Relaxed structures: Pm-3m KMgF3(100) on C2/m Al2O3(100)

2 cells of KMgF3(100) on 2 of Al2O3(100), with [01-1] along [001]; the film is strained by +3.9% and +0.4% in the plane and −0.9% along its normal. The learned potential PET-MAD placed the film on the substrate, for up to three pairs of terminations. DFT then relaxed up to 6 Å on each side of the interface, with the rest of the substrate held and the rest of the film rigid, and the same atoms of each slab alone.

The interface (32 Al, 30 F, 10 K, 10 Mg and 48 O atoms), relaxed in r2SCAN+rVV10:
130
Lattice="0 5.6097 0 -5.8057 0 0 0 0 53.76" pbc="T T F"
O -4.354 1.139 6.549
O -1.451 1.139 6.549
O -4.355 4.311 6.574
O -1.452 4.311 6.574
Al -2.902 5.534 6.807
Al 0 5.534 6.807
Al -4.354 2.719 7.387
Al -1.451 2.719 7.387
O -5.805 2.703 8.402
O -2.902 2.703 8.402
O -5.805 5.559 8.626
O -2.902 5.559 8.626
Al -4.354 5.522 9.593
Al -1.451 5.522 9.593
Al -5.805 2.798 10.284
Al -2.902 2.798 10.284
O -4.354 3.965 10.377
O -1.451 3.965 10.377
O -4.353 1.454 10.482
O -1.451 1.454 10.482
O -2.903 2.636 12.23
O 0 2.636 12.23
O -2.903 0.106 12.358
O 0 0.106 12.358
Al -4.354 1.284 12.4
Al -1.451 1.284 12.4
Al -2.903 4.162 13.168
Al 0 4.162 13.168
O -4.354 4.113 14.15
O -1.451 4.113 14.15
O -4.354 1.406 14.259
O -1.451 1.406 14.259
Al -2.903 1.357 15.241
Al 0 1.357 15.241
Al -4.354 4.235 16.009
Al -1.451 4.235 16.009
O -2.903 5.413 16.05
O 0 5.413 16.05
O -2.903 2.883 16.178
O 0 2.883 16.178
O -4.354 4.061 17.932
O -1.451 4.061 17.932
O -4.354 1.531 18.06
O -1.451 1.531 18.06
Al -2.903 2.709 18.102
Al 0 2.709 18.102
Al -4.354 5.587 18.87
Al -1.451 5.587 18.87
O -2.903 5.538 19.852
O 0 5.538 19.852
O -2.903 2.831 19.96
O 0 2.831 19.96
Al -4.354 2.782 20.942
Al -1.451 2.782 20.942
Al -2.903 0.05 21.71
Al 0 0.05 21.71
O -4.354 1.228 21.752
O -1.451 1.228 21.752
O -4.354 4.308 21.88
O -1.451 4.308 21.88
O -5.804 5.487 23.641
O -2.901 5.483 23.641
O -5.804 2.957 23.757
O -2.901 2.953 23.753
Al -4.352 4.129 23.803
Al -1.45 4.129 23.803
Al -5.804 1.408 24.572
Al -2.901 1.403 24.57
O -4.351 1.376 25.553
O -1.45 1.376 25.553
O -4.352 4.233 25.668
O -1.45 4.233 25.668
Al -5.804 4.158 26.646
Al -2.901 4.266 26.65
Al -4.353 1.399 27.416
Al -1.449 1.399 27.416
O -2.901 0.199 27.491
O -5.804 2.605 27.467
O -5.804 0.076 27.599
O -2.901 2.729 27.586
F -4.355 1.411 29.374
F -1.447 1.411 29.375
Mg -2.9 2.928 29.601
Mg -5.803 5.495 29.606
F -4.352 4.211 29.788
F -1.449 4.211 29.789
K -2.9 0.015 31.522
F -5.803 0.141 31.537
F -2.901 2.673 31.535
K -5.802 2.798 31.523
Mg -5.803 0.015 33.495
F -4.351 1.407 33.534
F -1.448 1.407 33.534
Mg -2.9 2.799 33.494
F -4.351 4.212 33.461
F -1.448 4.212 33.461
F -5.803 0.004 35.458
K -2.9 0.004 35.458
K -5.803 2.809 35.458
F -2.9 2.809 35.458
Mg -5.803 0.004 37.414
F -4.351 1.407 37.414
F -1.449 1.407 37.414
Mg -2.9 2.809 37.414
F -4.351 4.212 37.414
F -1.449 4.212 37.414
F -5.803 0.004 39.37
K -2.9 0.004 39.37
K -5.803 2.809 39.37
F -2.9 2.809 39.37
Mg -5.803 0.004 41.326
F -4.351 1.407 41.326
F -1.449 1.407 41.326
Mg -2.9 2.809 41.326
F -4.351 4.212 41.326
F -1.449 4.212 41.326
F -5.803 0.006 43.291
K -2.903 0.003 43.273
F -2.901 2.811 43.291
K 0 2.808 43.273
F -4.351 1.408 45.241
F -1.448 1.41 45.243
F -4.351 4.215 45.243
F -1.448 4.213 45.241
Mg -5.805 0.006 45.263
Mg -2.902 2.811 45.263
K -2.898 0.008 47.117
K -5.801 2.813 47.117
F -5.805 0.008 47.218
F -2.902 2.813 47.218

The strained slab of Pm-3m KMgF3(100) alone (30 F, 10 K and 10 Mg atoms), relaxed in r2SCAN+rVV10:
50
Lattice="0 5.6097 0 -5.8057 0 0 0 0 30.72" pbc="T T F"
F -4.353 1.41 6.51
F -1.45 1.408 6.508
F -4.353 4.213 6.508
F -1.45 4.214 6.51
Mg -5.803 0.006 6.613
Mg -2.9 2.811 6.613
F -5.804 0.006 8.534
K -2.9 0.007 8.472
K -5.803 2.812 8.472
F -2.901 2.811 8.534
Mg -5.802 0.005 10.494
F -4.351 1.407 10.487
F -1.449 1.407 10.486
Mg -2.899 2.81 10.494
F -4.351 4.212 10.486
F -1.448 4.212 10.487
F -5.803 0.005 12.453
K -2.9 0.005 12.453
K -5.803 2.81 12.453
F -2.9 2.81 12.453
Mg -5.803 0.005 14.409
F -4.351 1.407 14.409
F -1.448 1.407 14.409
Mg -2.9 2.81 14.409
F -4.351 4.212 14.409
F -1.448 4.212 14.409
F -5.803 0.005 16.365
K -2.9 0.005 16.365
K -5.803 2.81 16.365
F -2.9 2.81 16.365
Mg -5.803 0.005 18.321
F -4.351 1.407 18.321
F -1.448 1.407 18.321
Mg -2.9 2.81 18.321
F -4.351 4.212 18.321
F -1.448 4.212 18.321
F -5.803 0.006 20.285
K -2.902 0.004 20.268
F -2.9 2.811 20.285
K 0 2.808 20.268
F -4.35 1.408 22.236
F -1.448 1.41 22.238
F -4.351 4.215 22.238
F -1.447 4.213 22.236
Mg -5.804 0.006 22.257
Mg -2.901 2.811 22.257
K -2.898 0.008 24.111
K -5.801 2.813 24.111
F -5.805 0.009 24.212
F -2.902 2.813 24.212

The interface (32 Al, 30 F, 10 K, 10 Mg and 48 O atoms), relaxed in r2SCAN+rVV10:
130
Lattice="0 5.6097 0 -5.8057 0 0 0 0 56" pbc="T T F"
O -4.354 1.139 7.538
O -1.451 1.139 7.538
O -4.355 4.311 7.563
O -1.452 4.311 7.563
Al -2.902 5.534 7.797
Al 0 5.534 7.797
Al -4.354 2.719 8.376
Al -1.451 2.719 8.376
O -5.805 2.703 9.392
O -2.902 2.703 9.392
O -5.805 5.559 9.615
O -2.902 5.559 9.615
Al -4.354 5.522 10.582
Al -1.451 5.522 10.582
Al -5.805 2.798 11.273
Al -2.902 2.798 11.273
O -4.354 3.965 11.366
O -1.451 3.965 11.366
O -4.353 1.454 11.471
O -1.451 1.454 11.471
O -2.903 2.636 13.219
O 0 2.636 13.219
O -2.903 0.106 13.347
O 0 0.106 13.347
Al -4.354 1.284 13.389
Al -1.451 1.284 13.389
Al -2.903 4.162 14.157
Al 0 4.162 14.157
O -4.354 4.113 15.139
O -1.451 4.113 15.139
O -4.354 1.406 15.248
O -1.451 1.406 15.248
Al -2.903 1.357 16.23
Al 0 1.357 16.23
Al -4.354 4.235 16.998
Al -1.451 4.235 16.998
O -2.903 5.413 17.04
O 0 5.413 17.04
O -2.903 2.883 17.168
O 0 2.883 17.168
O -4.354 4.061 18.921
O -1.451 4.061 18.921
O -4.354 1.531 19.049
O -1.451 1.531 19.049
Al -2.903 2.709 19.091
Al 0 2.709 19.091
Al -4.354 5.587 19.859
Al -1.451 5.587 19.859
O -2.903 5.538 20.841
O 0 5.538 20.841
O -2.903 2.831 20.95
O 0 2.831 20.95
Al -4.354 2.782 21.931
Al -1.451 2.782 21.931
Al -2.903 0.05 22.7
Al 0 0.05 22.7
O -4.354 1.228 22.741
O -1.451 1.228 22.741
O -4.354 4.308 22.869
O -1.451 4.308 22.869
O -2.893 5.485 24.627
O -0.01 5.486 24.627
O -2.894 2.97 24.742
O -0.008 2.97 24.742
Al -4.354 4.134 24.8
Al -1.451 4.144 24.811
Al -2.866 1.414 25.531
Al -0.035 1.414 25.531
O -4.353 1.377 26.439
O -1.45 1.381 26.561
O -4.353 4.238 26.672
O -1.45 4.237 26.701
Al -5.791 4.219 27.683
Al -2.915 4.219 27.685
Al -4.353 1.404 28.198
Al -1.449 1.407 28.521
O -5.776 2.647 28.536
O -2.929 2.646 28.536
O -5.776 0.17 28.56
O -2.929 0.17 28.56
F -1.448 1.423 30.546
K -1.446 4.225 30.774
F -4.34 4.214 30.854
K -4.339 1.422 31.02
F -0.012 0.032 32.749
Mg -1.44 1.419 32.71
Mg -4.343 4.224 32.728
F -2.869 0.032 32.753
F -2.868 2.806 32.757
F -0.012 2.807 32.754
K -4.345 1.419 34.719
F -1.438 1.418 34.697
F -4.345 4.225 34.694
K -1.439 4.224 34.693
F -5.795 0.017 36.658
F -2.892 0.017 36.658
Mg -1.44 1.419 36.658
F -5.795 2.821 36.658
F -2.892 2.821 36.658
Mg -4.343 4.224 36.658
K -4.343 1.419 38.615
F -1.44 1.419 38.615
F -4.343 4.224 38.615
K -1.44 4.224 38.615
F -5.795 0.017 40.571
F -2.892 0.017 40.571
Mg -1.44 1.419 40.571
F -5.795 2.821 40.571
F -2.892 2.821 40.571
Mg -4.343 4.224 40.571
K -4.343 1.419 42.527
F -1.44 1.419 42.527
F -4.343 4.224 42.527
K -1.44 4.224 42.527
F -5.796 0.015 44.494
F -2.894 0.017 44.493
Mg -1.439 1.42 44.484
F -5.797 2.821 44.493
F -2.894 2.82 44.494
Mg -4.342 4.225 44.484
F -1.442 1.42 46.446
F -4.345 4.225 46.446
K -4.347 1.421 46.507
K -1.444 4.226 46.507
Mg -1.44 1.42 48.368
Mg -4.343 4.224 48.368
F -5.796 0.015 48.473
F -2.897 0.019 48.469
F -5.8 2.824 48.469
F -2.893 2.82 48.473

The strained slab of Pm-3m KMgF3(100) alone (30 F, 10 K and 10 Mg atoms), relaxed in r2SCAN+rVV10:
50
Lattice="0 5.6097 0 -5.8057 0 0 0 0 30.72" pbc="T T F"
F -1.438 1.421 6.508
F -4.341 4.226 6.508
K -4.34 1.421 6.608
K -1.437 4.226 6.608
F -5.792 0.018 8.485
F -2.889 0.018 8.486
Mg -1.438 1.42 8.458
F -5.792 2.823 8.486
F -2.889 2.823 8.485
Mg -4.34 4.225 8.458
F -1.438 1.42 10.434
F -4.34 4.225 10.434
K -4.34 1.42 10.45
K -1.437 4.225 10.45
F -5.791 0.017 12.399
F -2.889 0.017 12.399
Mg -1.437 1.42 12.399
F -5.791 2.822 12.399
F -2.889 2.822 12.399
Mg -4.34 4.225 12.399
K -4.34 1.42 14.355
F -1.437 1.42 14.355
F -4.34 4.225 14.355
K -1.437 4.225 14.355
F -5.791 0.017 16.311
F -2.889 0.017 16.311
Mg -1.437 1.42 16.311
F -5.791 2.822 16.311
F -2.889 2.822 16.311
Mg -4.34 4.225 16.311
K -4.34 1.42 18.267
F -1.437 1.42 18.267
F -4.34 4.225 18.267
K -1.437 4.225 18.267
F -5.793 0.016 20.234
F -2.891 0.017 20.233
Mg -1.436 1.421 20.225
F -5.794 2.822 20.233
F -2.891 2.82 20.234
Mg -4.339 4.226 20.225
K -4.343 1.421 22.248
F -1.439 1.421 22.186
F -4.342 4.226 22.186
K -1.441 4.226 22.248
Mg -1.437 1.42 24.108
Mg -4.34 4.225 24.108
F -5.793 0.016 24.214
F -2.894 0.02 24.209
F -5.797 2.825 24.209
F -2.89 2.821 24.214
